Relaxed structures from a DFT study of an O vacancy near the interface of amorphous Al2O3 on amorphous In3GaZn2O8

They can include metastable forms and reference structures, such as a clean host or a free molecule. Learned potentials proposed many of the starting structures, and made any amorphous part.

A periodic cell (Al104Ga20In60O315Zn40, charge +2), relaxed in HSE06:
539
Lattice="11 11 0 -11 11 0 0 0 26.1985" pbc="T T T"
O 0.297 10.004 0.233
O 0.322 21.028 0.175
O -3.474 9.42 0.281
O 7.53 9.442 0.284
In -2.753 3.496 0.392
O -5.605 7.117 0.371
O 5.431 7.107 0.389
In -2.777 14.497 0.387
In 2.566 3.725 0.631
Zn -7.433 11.319 0.731
In 2.546 14.715 0.671
Zn -4.099 11.195 0.783
Zn 6.913 11.209 0.81
Zn 3.616 11.317 0.79
O -1.833 5.181 0.989
O -1.814 16.16 0.989
Ga -5.295 16.267 0.995
Ga 5.693 16.283 0.988
In 3.443 7.43 1.147
In -1.617 9.064 1.104
O -4.987 14.209 1.118
O 6.048 14.239 1.129
In 3.4 18.442 1.091
O 1.269 18.68 1.112
In -1.616 20.07 1.083
O 1.308 7.673 1.17
O 3.846 5.19 1.411
In 0.061 5.982 1.407
O 3.835 16.199 1.41
In 0.063 16.973 1.41
Zn 0.075 2.369 1.598
Zn 0.044 13.375 1.628
O -1.795 2.245 1.704
O -7.753 9.656 1.72
O -1.826 13.237 1.696
O 3.268 9.644 1.768
Zn -9.687 9.702 1.937
O -7.715 13.013 1.885
O 3.307 13.021 1.931
Zn 1.33 9.697 1.967
O 1.028 3.954 2.261
O 1.015 14.955 2.268
O -1.537 7.454 2.414
O -5.149 11.103 2.419
O 5.847 11.149 2.438
O -1.547 18.457 2.384
O -2.141 10.478 2.594
O 8.855 10.49 2.575
O -10.129 11.768 2.577
O 0.866 11.771 2.585
O -4.511 5.746 2.677
Zn -2.568 5.712 2.715
In -5.639 13.1 2.74
O -4.504 16.714 2.68
Zn -2.566 16.709 2.706
In 5.375 13.155 2.76
O -7.091 7.269 3.118
O 3.957 7.232 3.172
Zn 4.13 5.128 3.416
Zn 4.135 16.185 3.413
Zn -2.107 2.704 3.536
In -6.74 9.451 3.547
Ga -0.678 11.066 3.528
Ga 10.32 11.076 3.508
Ga -8.646 12.534 3.473
Ga 2.349 12.523 3.487
Zn -2.127 13.695 3.53
O 0.582 6.48 3.614
O 0.245 9.418 3.641
In 4.25 9.441 3.604
O 0.56 17.482 3.596
O 0.23 20.417 3.613
O -3.841 12.941 3.933
O 7.17 12.971 3.944
O -1.573 4.5 4.011
O -1.582 15.49 4.002
Ga -0.786 7.705 4.118
O -6.26 14.461 4.145
Ga -0.811 18.71 4.094
O -4.874 8.94 4.195
O 6.133 8.943 4.191
In -3.739 10.698 4.158
In 7.251 10.714 4.154
O 4.751 14.521 4.169
In 0.648 4.418 4.302
Zn 2.329 7.065 4.301
O 3.501 11.325 4.316
O -7.453 11.351 4.271
In 0.638 15.422 4.312
Zn 2.306 18.093 4.267
O -0.964 1.469 4.622
In -4.561 6.915 4.569
In 6.395 6.905 4.554
O -0.967 12.478 4.616
O 2.681 5.234 4.833
O 2.66 16.264 4.817
O 1.767 2.564 4.888
O 1.771 13.579 4.882
O -2.459 7.145 5.004
O -2.489 18.136 4.972
O -8.081 8.703 5.188
O 2.933 8.671 5.227
Zn 1.183 9.478 5.387
Zn 1.157 20.475 5.372
O -2.176 10.185 5.601
O 8.803 10.188 5.596
In -4.701 13.877 5.595
In 6.314 13.889 5.616
O -4.172 15.991 5.649
O -4.137 5.002 5.664
O -0.161 8.089 5.898
O -0.197 19.095 5.873
Zn -6.664 11.526 6.029
O -4.639 11.521 6.007
O 6.349 11.521 5.999
In -2.069 15.989 6.035
In -2.039 4.987 6.056
Zn 4.325 11.52 6.055
O -5.854 6.922 6.217
In 3.117 14.894 6.213
In 3.076 3.878 6.26
O 0.109 4.857 6.275
O 5.171 6.941 6.263
O 0.072 15.862 6.276
Zn 1.137 1.596 6.534
In -1.865 12.062 6.492
In 9.143 12.054 6.499
Zn 1.163 12.589 6.525
O -6.49 13.405 6.622
O 4.517 13.404 6.61
O -2.897 2.962 6.769
In -2.109 8.414 6.83
O -9.885 10.659 6.845
O -2.909 13.96 6.759
In -2.156 19.409 6.797
O 1.18 10.652 6.867
Zn 0.364 6.568 7.077
In -7.131 8.242 7.055
In 3.875 8.24 7.109
Zn 0.345 17.579 7.053
Zn -5.148 5.477 7.292
Zn -5.161 16.457 7.298
O -0.424 2.054 7.508
O -0.404 13.016 7.497
O -1.662 6.415 7.65
O -6.665 10.276 7.567
O 4.337 10.275 7.599
O -1.696 17.433 7.622
O 2.115 13.844 7.738
O 2.108 2.804 7.785
O 1.755 18.78 7.823
O 1.771 7.758 7.876
O -3.829 8.774 7.932
O 7.165 8.79 7.952
In -4.557 10.785 8.011
In 6.441 10.8 8.01
O 4.138 4.71 8.078
O 4.17 15.724 8.07
Ga 0.907 9.466 8.213
Ga 0.881 20.476 8.201
O -2.649 11.577 8.431
O 8.357 11.58 8.436
In -7 13.515 8.716
In 3.999 13.564 8.696
O -0.837 9.145 8.783
O -0.861 20.168 8.803
O -4.198 4.901 8.944
In -3.243 13.79 8.86
In 7.795 13.796 8.868
O -4.22 15.847 8.93
O -5.054 12.709 9.004
O 5.966 12.741 8.951
In 0.34 2.989 9.144
O -6.611 7.975 9.119
In 0.353 14.029 9.091
O 4.378 7.988 9.181
Zn -2.385 16.593 9.23
Zn -2.346 5.608 9.287
In -7.071 10.053 9.749
O -1.579 14.856 9.698
O -1.582 3.85 9.758
Zn 2.198 7.532 9.839
In -4.46 8.062 9.761
In 6.516 8.104 9.787
O -9.196 9.639 9.793
O 1.809 9.65 9.823
In 3.931 10.079 9.8
Zn 2.24 18.554 9.776
O -7.704 12.009 9.949
O 3.295 12.047 9.925
In 4.707 5.267 10.028
In 4.801 16.28 10.035
O -4.957 10.06 10.231
O 6.041 10.113 10.248
In -1.739 11.149 10.229
In 9.263 11.102 10.227
O -0.112 12.345 10.347
Ga -0.91 19.06 10.321
O -0.094 1.266 10.353
O 1.733 3.818 10.418
O -2.534 7.216 10.44
Ga -0.904 8.105 10.358
O 1.802 14.79 10.36
O -2.557 18.19 10.411
Zn 1.546 11.474 10.623
O 0.482 17.938 10.56
O 0.454 6.946 10.659
Zn -9.425 11.437 10.68
O -6.467 14.308 10.736
O 4.59 14.318 10.696
O -3.042 12.748 10.921
O 7.974 12.712 10.94
Zn 5.95 12.814 10.954
Zn -5.063 12.87 11.042
O 3.203 17.395 11.009
O 3.145 6.364 11.064
O 5.929 6.543 11.146
O -5.027 6.592 11.206
O -1.179 9.567 11.539
Ga 2.895 2.904 11.609
Ga 2.963 13.865 11.565
O -1.274 20.463 11.561
In 1.437 16.409 11.748
In 1.322 5.392 11.884
O -7.331 9.5 11.908
In -1.781 14.026 11.913
In -1.833 2.996 12.002
O 3.716 9.504 11.973
Zn -3.266 17.438 12.121
Zn -3.179 6.528 12.265
In 4.458 7.492 12.33
Zn -5.423 10.307 12.256
O -8.878 12.376 12.326
O 2.127 12.367 12.27
In -6.545 7.507 12.353
Zn 5.592 10.321 12.38
O -0.187 15.15 12.368
O -0.181 3.981 12.531
O 5.363 12.177 12.642
O -3.131 15.577 12.612
O -3.059 4.635 12.717
O -5.527 12.103 12.727
O 6.281 8.565 12.782
O 2.917 15.22 12.796
O 2.817 4.22 12.869
O -4.903 8.664 12.99
Ga -1.077 9.026 13.339
O -0.932 12.487 13.298
Ga -1.036 19.963 13.328
O -0.929 1.411 13.375
O -2.403 7.762 13.573
Ga 0.882 12.464 13.579
O -2.285 18.434 13.649
Ga 0.889 1.477 13.66
In 2.507 9.507 13.692
In -8.434 9.568 13.674
O 0.685 19.49 13.709
O 0.631 8.464 13.784
O 1.013 16.824 13.888
O 0.801 5.756 14.005
O 3.406 7.59 14.032
Al 0.167 15.335 14.045
O 3.376 18.611 14.049
Al -3.866 15.119 14.133
O -5.521 14.589 14.187
O 5.587 14.694 14.238
Al -3.701 4.167 14.279
Al 0.025 4.227 14.252
Ga 5.95 12.798 14.258
Ga -4.994 12.653 14.403
O 7.731 13.421 14.433
Zn 3.819 15.38 14.407
Zn 3.722 4.248 14.484
O -3.272 13.498 14.469
In 7.092 8.799 14.632
O -9.59 10.996 14.623
O 1.438 11.046 14.606
O 1.124 13.979 14.602
In -3.863 8.915 14.733
O 6.395 10.744 14.721
O 1.051 2.909 14.804
O 9.359 9.913 14.8
O -1.515 10.016 14.868
Al 0.897 18.191 14.915
Al 0.723 7.151 14.986
O -4.265 10.927 15.115
O -1.237 15.741 15.06
Al -2.066 17.324 15.089
In -1.848 12.152 15.2
O -3.756 16.61 15.193
O -1.354 4.415 15.338
In 9.182 12.136 15.264
O -3.698 5.601 15.407
O 3.091 9.421 15.763
O -7.84 9.45 15.764
O -0.722 18.327 15.758
O 4.056 5.792 15.898
O -0.842 7.303 15.883
Al -7.289 7.711 15.88
Al 3.629 7.653 15.872
O 5.66 7.699 15.902
O 4.128 16.843 15.898
Al -2.004 5.942 15.999
O -5.307 7.8 16.024
O 5.287 12.617 16.066
O 1.92 6.905 16.225
O -5.726 12.622 16.151
O 1.999 17.959 16.239
Al 5.777 5.886 16.282
Al -9.122 10.529 16.333
Al 1.865 10.592 16.333
O 3.087 14.592 16.274
Al -1.203 19.975 16.305
O 3.047 3.562 16.353
Al -5.183 5.937 16.45
Al -1.197 9.031 16.358
Al 6.209 11.155 16.429
Al 1.303 13.739 16.371
O -0.565 13.377 16.465
Al 1.294 2.639 16.593
O 8.084 8.467 16.56
O -0.533 2.061 16.725
O -2.896 8.722 16.735
Al -0.926 15.077 16.728
Al 2.497 16.297 16.721
Al 2.417 5.25 16.767
O 7.925 11.394 16.837
Al -4.563 11.48 16.908
O 0.828 15.456 16.886
O 0.339 9.742 16.969
O -2.807 11.903 17.031
O -8.882 12.131 16.956
O 1.976 12.247 16.96
Al 4.573 13.925 17.029
O 0.317 20.701 16.956
O 0.748 4.34 17.113
Al -6.461 13.895 17.088
O -5.217 15.198 17.162
Al -1.164 3.656 17.278
O 5.737 15.249 17.288
O 5.537 9.84 17.35
Al 6.54 8.286 17.464
O -2.064 5.23 17.622
Al -4.409 8.361 17.578
O -2.241 15.768 17.586
O -5.343 10.021 17.664
O 8.071 13.921 17.718
O -7.049 7.794 17.942
O 3.909 7.778 17.882
O -4.388 17.441 17.949
O -4.3 6.451 17.97
Al -3.684 4.475 18.091
Al -3.87 15.706 18.125
O 2.595 10.325 18.17
Al 4.092 9.466 18.291
O -8.408 10.191 18.273
Al -6.84 9.46 18.424
Al 7.931 12.304 18.352
O 2.634 5.353 18.518
O 4.087 13.155 18.527
O 2.676 16.349 18.503
Al -2.703 12.647 18.628
O -6.931 13.137 18.591
Al 0.904 9.609 18.705
O -4.455 12.517 18.702
Al 0.858 20.527 18.713
O 1.42 2.565 18.831
Al -8.476 12.103 18.804
Al 2.436 12.203 18.796
O 1.222 13.676 18.936
O -0.821 3.495 19.13
Al 1.17 4.374 19.083
Al 2.872 6.993 19.088
O 6.414 11.727 19.076
Al 2.871 18.001 19.087
O 1.32 18.833 19.139
O 6.839 8.586 19.211
O -1.555 13.98 19.213
Al 1.361 15.406 19.233
O 1.46 8.012 19.257
O -4.163 8.483 19.341
O -0.752 9.011 19.271
O -0.049 16.428 19.345
O -0.836 19.993 19.282
O 9.305 11.873 19.361
Al -0.152 1.861 19.485
O 0.105 5.738 19.47
O -10.252 11.188 19.524
O -1.649 11.627 19.546
O 0.843 11.248 19.561
Al -0.235 12.802 19.645
Al -3.745 6.769 19.711
Al -3.805 17.919 19.718
O -3.649 15.591 19.847
Al -1.71 15.765 19.801
O -2.1 17.629 19.846
Al -0.371 18.241 19.799
O -3.478 4.721 19.856
Al -1.521 5.026 19.908
Al -0.258 7.397 19.926
Al -5.851 12.614 19.919
O -2.032 6.787 20.046
O 4.512 9.608 20.007
Al 5.019 12.593 19.976
O -6.482 9.324 20.202
Al 6.284 10.019 20.249
Al 9.434 10.303 20.199
Al -1.552 10.107 20.34
O -7.622 11.744 20.455
O 3.286 11.985 20.474
Al -4.695 9.673 20.557
O 3.562 6.746 20.705
O 3.474 17.722 20.738
O 1.854 4.284 20.91
O -5.01 6.34 20.918
O 6.051 6.375 20.949
O 7.906 10.199 20.989
O 5.883 13.874 20.983
O 1.873 15.294 20.996
O -5.072 11.391 21.055
O -5.191 13.847 21.086
O 0.384 1.892 21.242
O -3.018 9.887 21.155
Al -4.855 15.6 21.324
Al 6.251 15.604 21.279
O -9.155 9.697 21.411
Al 3.77 10.493 21.436
Al -10.153 11.172 21.412
O 5.574 11.43 21.363
O 0.364 12.869 21.355
O 2.057 9.836 21.546
Al -7.432 10.216 21.454
Al 0.917 11.161 21.466
O -1.221 15.552 21.547
O 0.087 18.273 21.519
O -1.158 4.634 21.615
Al 2.917 5.452 21.702
O 0.144 7.424 21.654
O 10.297 10.412 21.712
Al -6.119 7.468 21.774
Al 4.931 7.481 21.826
O -0.582 10.31 21.771
Al 2.918 16.46 21.821
O 6.097 8.837 21.951
Al 1.316 3.075 22.064
O -4.897 8.751 22.148
Al 1.331 14.043 22.137
Al -4.453 12.637 22.245
O 4.348 4.579 22.31
Al 6.501 12.705 22.288
Al 1.684 8.154 22.419
O 4.304 15.538 22.385
Al 1.556 19.094 22.353
Al 0.084 5.752 22.524
Al 0.02 16.687 22.473
O -7.52 8.448 22.593
Al 7.508 9.616 22.6
O 3.532 8.351 22.666
O -2.832 13.275 22.69
O 8.145 13.327 22.693
O -3.816 4.853 22.826
O 1.856 6.28 22.831
Al -3.438 9.507 22.795
O -3.836 15.803 22.836
O 1.796 17.309 22.868
Al -2.159 4.135 22.998
O -8.297 13.38 22.977
Al -2.192 15.077 22.961
O -6.997 10.932 23.137
O 2.669 13.343 23.082
O 0.6 4.019 23.326
O 3.975 10.92 23.274
O -10.007 11.343 23.348
O 0.565 15.033 23.327
O -2.103 19.888 23.431
Al -0.632 20.985 23.394
Al -0.544 9.973 23.48
O -3.977 11.065 23.541
O 7.039 11.105 23.544
O 0.954 11.341 23.479
Al -6.874 14.282 23.474
O -5.971 6.738 23.574
O 5.138 6.733 23.605
O -2.014 8.871 23.593
Al 4.081 14.277 23.56
O -5.468 13.204 23.678
O 5.538 13.289 23.705
O -1.295 16.863 23.682
O -1.249 5.848 23.756
Al -8.376 11.799 23.771
O 0.623 19.751 23.816
O 0.729 8.758 23.908
Al 2.596 11.752 23.894
Al -4.57 5.805 24.127
Al -6.946 8.089 24.216
Al 8.522 12.506 24.24
Al -4.492 16.789 24.157
Al 4.102 8.026 24.275
Al -5.619 10.925 24.288
Al 5.407 10.891 24.325
Al -2.462 12.504 24.263
Al -1.815 18.365 24.372
Al -1.805 7.319 24.47
O 9.818 11.317 24.533
O -1.663 3.335 24.62
O -1.206 11.302 24.602
O -1.678 14.334 24.61
O -3.548 7.119 24.8
O -5.682 9.207 24.834
O 5.358 9.181 24.843
O -3.499 18.105 24.838
Al 0.075 3.773 24.96
Al 0.054 14.779 24.976
Al 0.528 0.544 25.31
O -7.019 14.35 25.26
O 3.959 14.322 25.333
O 2.737 19.035 25.331
O 2.788 7.981 25.397
O -8.65 11.499 25.445
Al 0.499 11.545 25.394
O -4.614 4.642 25.462
O -4.561 15.624 25.486
O 2.321 11.5 25.575
O -3.575 12.783 25.631
O 7.441 12.797 25.636
Al -5.342 13.578 25.575
Al 5.672 13.598 25.592
Al 0.928 19.371 25.593
Al 0.974 8.346 25.655
O 0.491 2.256 25.836
O -0.779 7.686 25.844
Al -4.528 8.24 25.79
Al 6.512 8.229 25.797
O -5.841 11.768 25.844
O -0.819 18.749 25.765
O 5.184 11.773 25.861
O 0.462 13.273 25.866
O 0.981 4.889 25.975
O 0.98 15.894 25.973
